Relaxed structures: Ag4CdHgBr8

In Ag4CdHgBr8, every Ag atom was replaced by Cu or Au. Each began in the structure of Ag4CdHgBr8, and the atoms and the lattice relaxed within its symmetry.

Ag4CdHgBr8 (Amm2), relaxed in r2SCAN (VASP):
{"group": "Amm2", "cell": {"a": 8.596, "b": 8.603, "c": 12.147}, "sites": [["Ag", "8f", 0.2491, 0.2467, 0.2501], ["Br", "4c", 0.2363, 0, 0.3861], ["Br", "4c", 0.2584, 0, 0.8818], ["Br", "4d", 0, 0.2423, 0.6148], ["Br", "4e", 0.5, 0.2353, 0.1168], ["Cd", "2a", 0, 0, 0.9979], ["Hg", "2b", 0.5, 0, 0.5026]]}

Ag4CdHgBr8 (Amm2), relaxed in LDA (GPAW):
{"group": "Amm2", "cell": {"a": 8.201, "b": 8.198, "c": 11.726}, "sites": [["Ag", "8f", 0.2487, 0.2463, 0.25], ["Br", "4c", 0.223, 0, 0.3893], ["Br", "4c", 0.2705, 0, 0.8848], ["Br", "4d", 0, 0.2301, 0.6115], ["Br", "4e", 0.5, 0.222, 0.1142], ["Cd", "2a", 0, 0, 0.9977], ["Hg", "2b", 0.5, 0, 0.5026]]}

Ag4CdHgBr8 (Amm2), relaxed in revTPSS (VASP):
{"group": "Amm2", "cell": {"a": 8.898, "b": 8.903, "c": 12.083}, "sites": [["Ag", "8f", 0.2486, 0.2485, 0.2501], ["Br", "4c", 0.2461, 0, 0.8769], ["Br", "4c", 0.2493, 0, 0.3786], ["Br", "4d", 0, 0.2465, 0.1204], ["Br", "4e", 0.5, 0.2495, 0.1238], ["Cd", "2a", 0, 0, 0.9988], ["Hg", "2b", 0.5, 0, 0.5015]]}

Ag4CdHgBr8 (Amm2), relaxed in optB88-vdW (SIESTA):
{"group": "Amm2", "cell": {"a": 8.414, "b": 8.402, "c": 12.262}, "sites": [["Ag", "8f", 0.2517, 0.2495, 0.2499], ["Br", "4c", 0.2209, 0, 0.3901], ["Br", "4c", 0.2728, 0, 0.8899], ["Br", "4d", 0, 0.2269, 0.6105], ["Br", "4e", 0.5, 0.2214, 0.11], ["Cd", "2a", 0, 0, 0.0006], ["Hg", "2b", 0.5, 0, 0.4987]]}

Cu4CdHgBr8 (Amm2), relaxed in PBEsol (VASP):
{"group": "Amm2", "cell": {"a": 7.924, "b": 7.921, "c": 11.742}, "sites": [["Br", "4c", 0.2263, 0, 0.368], ["Br", "4c", 0.2669, 0, 0.8673], ["Br", "4d", 0, 0.2312, 0.6299], ["Br", "4e", 0.5, 0.2281, 0.1349], ["Cd", "2a", 0, 0, 0.9992], ["Cu", "8f", 0.2485, 0.247, 0.25], ["Hg", "2b", 0.5, 0, 0.5008]]}

Cu4CdHgBr8 (Amm2), relaxed in LDA (GPAW):
{"group": "Amm2", "cell": {"a": 7.807, "b": 7.803, "c": 11.352}, "sites": [["Br", "4c", 0.2202, 0, 0.3712], ["Br", "4c", 0.2728, 0, 0.8702], ["Br", "4d", 0, 0.2257, 0.6268], ["Br", "4e", 0.5, 0.2213, 0.1318], ["Cd", "2a", 0, 0, 0.999], ["Cu", "8f", 0.2482, 0.2476, 0.25], ["Hg", "2b", 0.5, 0, 0.501]]}

Cu4CdHgBr8 (Amm2), relaxed in revTPSS (VASP):
{"group": "Amm2", "cell": {"a": 8.034, "b": 8.032, "c": 11.99}, "sites": [["Br", "4c", 0.2293, 0, 0.3676], ["Br", "4c", 0.2627, 0, 0.8658], ["Br", "4d", 0, 0.2352, 0.6303], ["Br", "4e", 0.5, 0.2314, 0.1364], ["Cd", "2a", 0, 0, 0.9986], ["Cu", "8f", 0.248, 0.2455, 0.25], ["Hg", "2b", 0.5, 0, 0.5014]]}

Cu4CdHgBr8 (Amm2), relaxed in optB88-vdW (SIESTA):
{"group": "Amm2", "cell": {"a": 8.114, "b": 8.111, "c": 11.532}, "sites": [["Br", "4c", 0.2183, 0, 0.3749], ["Br", "4c", 0.2751, 0, 0.8727], ["Br", "4d", 0, 0.2244, 0.6245], ["Br", "4e", 0.5, 0.2184, 0.1278], ["Cd", "2a", 0, 0, 0.9988], ["Cu", "8f", 0.2496, 0.2463, 0.25], ["Hg", "2b", 0.5, 0, 0.5015]]}

Au4CdHgBr8 (Amm2), relaxed in PBEsol (VASP) (doubtful: it relaxed to a cell whose proportions differ from the given one's by over 8%):
{"group": "Amm2", "cell": {"a": 8.74, "b": 8.295, "c": 11.587}, "sites": [["Au", "8f", 0.1625, 0.1698, 0.2505], ["Br", "4c", 0.2457, 0, 0.8348], ["Br", "4c", 0.282, 0, 0.4034], ["Br", "4d", 0, 0.2284, 0.5847], ["Br", "4e", 0.5, 0.2065, 0.1304], ["Cd", "2a", 0, 0, 0.9557], ["Hg", "2b", 0.5, 0, 0.636]]}

Au4CdHgBr8 (Amm2), relaxed in optB88-vdW (SIESTA) (doubtful: it relaxed to a cell whose proportions differ from the given one's by over 8%):
{"group": "Amm2", "cell": {"a": 8.518, "b": 8.452, "c": 11.571}, "sites": [["Au", "8f", 0.1716, 0.1751, 0.2471], ["Br", "4c", 0.2701, 0, 0.8509], ["Br", "4c", 0.2856, 0, 0.4089], ["Br", "4d", 0, 0.2157, 0.5771], ["Br", "4e", 0.5, 0.2024, 0.1216], ["Cd", "2a", 0, 0, 0.9583], ["Hg", "2b", 0.5, 0, 0.6366]]}

Au4CdHgBr8 (Amm2), held on the lattice of Ag4CdHgBr8, relaxed in r2SCAN (VASP):
{"group": "Amm2", "cell": {"a": 8.596, "b": 8.606, "c": 12.139}, "sites": [["Au", "8f", 0.1646, 0.1663, 0.2474], ["Br", "4c", 0.2523, 0, 0.8471], ["Br", "4c", 0.2808, 0, 0.3949], ["Br", "4d", 0, 0.2319, 0.5884], ["Br", "4e", 0.5, 0.2169, 0.126], ["Cd", "2a", 0, 0, 0.96], ["Hg", "2b", 0.5, 0, 0.6375]]}

Au4CdHgBr8 (Amm2), held on the lattice of Ag4CdHgBr8, relaxed in PBEsol (VASP):
{"group": "Amm2", "cell": {"a": 8.502, "b": 8.504, "c": 11.891}, "sites": [["Au", "8f", 0.1658, 0.1669, 0.2496], ["Br", "4c", 0.2449, 0, 0.833], ["Br", "4c", 0.2794, 0, 0.4014], ["Br", "4d", 0, 0.235, 0.5864], ["Br", "4e", 0.5, 0.2132, 0.1313], ["Cd", "2a", 0, 0, 0.9593], ["Hg", "2b", 0.5, 0, 0.6384]]}

Au4CdHgBr8 (Amm2), held on the lattice of Ag4CdHgBr8, relaxed in LDA (GPAW):
{"group": "Amm2", "cell": {"a": 8.197, "b": 8.196, "c": 11.733}, "sites": [["Au", "8f", 0.1721, 0.1716, 0.2514], ["Br", "4c", 0.2523, 0, 0.8288], ["Br", "4c", 0.2745, 0, 0.4147], ["Br", "4d", 0, 0.2331, 0.5814], ["Br", "4e", 0.5, 0.2015, 0.1317], ["Cd", "2a", 0, 0, 0.9562], ["Hg", "2b", 0.5, 0, 0.6247]]}

Au4CdHgBr8 (Amm2), held on the lattice of Ag4CdHgBr8, relaxed in revTPSS (VASP):
{"group": "Amm2", "cell": {"a": 8.9, "b": 8.903, "c": 12.084}, "sites": [["Au", "8f", 0.1585, 0.1592, 0.2429], ["Br", "4c", 0.2416, 0, 0.8447], ["Br", "4c", 0.2813, 0, 0.386], ["Br", "4d", 0, 0.2351, 0.5875], ["Br", "4e", 0.5, 0.2268, 0.1387], ["Cd", "2a", 0, 0, 0.9597], ["Hg", "2b", 0.5, 0, 0.6548]]}

Au4CdHgBr8 (Amm2), held on the lattice of Ag4CdHgBr8, relaxed in optB88-vdW (SIESTA):
{"group": "Amm2", "cell": {"a": 8.415, "b": 8.41, "c": 12.249}, "sites": [["Au", "8f", 0.1728, 0.1745, 0.2497], ["Br", "4c", 0.2634, 0, 0.8442], ["Br", "4c", 0.2788, 0, 0.4084], ["Br", "4d", 0, 0.2244, 0.5827], ["Br", "4e", 0.5, 0.2017, 0.1218], ["Cd", "2a", 0, 0, 0.96], ["Hg", "2b", 0.5, 0, 0.6269]]}
